Relaxed surfaces of CuSb (P63/mmc)

Miller indices refer to the conventional cell with roughly a = 4.2 Å, c = 5.1 Å. A slab's termination, or an adsorbate's site, needn't be the most stable one. Unless it was free, the lattice is the bulk crystal's, which may come from another functional.

A (10-10) slab (4 Cu and 4 Sb atoms), relaxed in RPBE with the first 2 atoms held:
8
Lattice="4.2644 0 0 0 5.1858 0 0 0 20.4351" pbc="T T F"
Sb 0 1.296 9.602
Sb 2.132 3.889 10.833
Sb 0 3.889 7.304
Cu 2.132 0 8.431
Cu 2.132 2.593 8.431
Cu 0 0 12.004
Cu 0 2.593 12.004
Sb 2.132 1.296 13.131

A (10-10) slab (4 Cu and 4 Sb atoms), relaxed in RPBE with the first 4 atoms held:
8
Lattice="4.2644 0 0 0 5.1858 0 0 0 20.4351" pbc="T T F"
Sb 0 3.889 6.054
Cu 2.132 0 7.181
Cu 2.132 2.593 7.181
Sb 0 1.296 8.352
Sb 2.132 3.889 10.023
Cu 0 0.033 10.925
Cu 0 2.56 10.925
Sb 2.132 1.296 12.07

A (10-10) slab with H added as an adsorbate (8 Cu, 1 H and 8 Sb atoms), relaxed in RPBE with the first 8 atoms held:
17
Lattice="4.2644 5.1858 0 -4.2644 5.1858 0 0 0 20.4351" pbc="T T F"
Sb 0 3.889 6.054
Sb 0 9.075 6.054
Cu -2.132 2.593 7.181
Cu 2.132 2.593 7.181
Cu -2.132 5.186 7.181
Cu 2.132 5.186 7.181
Sb 0 1.296 8.352
Sb 0 6.482 8.352
Sb 2.133 4.013 9.866
Sb -2.131 3.798 10.053
Cu 0.08 2.552 10.935
Cu 0.015 5.196 10.885
Cu 4.251 5.196 10.885
Cu -0.078 7.738 10.935
Sb 2.133 6.504 12.018
Sb -2.131 6.312 12.093
H -2.131 5.401 13.591

A (10-10) slab with H added as an adsorbate (8 Cu, 1 H and 8 Sb atoms), relaxed in RPBE with the first 8 atoms held:
17
Lattice="4.2644 5.1858 0 -4.2644 5.1858 0 0 0 20.4351" pbc="T T F"
Sb 0 3.889 6.054
Sb 0 9.075 6.054
Cu -2.132 2.593 7.181
Cu 2.132 2.593 7.181
Cu -2.132 5.186 7.181
Cu 2.132 5.186 7.181
Sb 0 1.296 8.352
Sb 0 6.482 8.352
Sb -2.095 3.889 9.971
Sb 2.095 3.889 9.971
Cu 0 2.496 10.875
Cu 0 5.282 10.875
Cu 0 7.84 11.187
Cu 0 10.31 11.187
Sb -2.132 6.482 12.057
Sb 2.132 6.482 12.057
H 0 9.075 12.321

A (10-10) slab with H added as an adsorbate (8 Cu, 1 H and 8 Sb atoms), relaxed in RPBE with the first 8 atoms held:
17
Lattice="4.2644 5.1858 0 -4.2644 5.1858 0 0 0 20.4351" pbc="T T F"
Sb 0 3.889 6.054
Sb 0 9.075 6.054
Cu -2.132 2.593 7.181
Cu 2.132 2.593 7.181
Cu -2.132 5.186 7.181
Cu 2.132 5.186 7.181
Sb 0 1.296 8.352
Sb 0 6.482 8.352
Sb -2.281 4.01 9.889
Sb 2.056 3.69 10.002
Cu -0.05 5.189 10.778
Cu 4.085 5.221 10.934
Cu 0.094 7.71 11
Cu -0.134 2.65 11.089
Sb -2.161 6.414 11.968
Sb 2.176 6.487 12.308
H -0.992 2.815 12.602
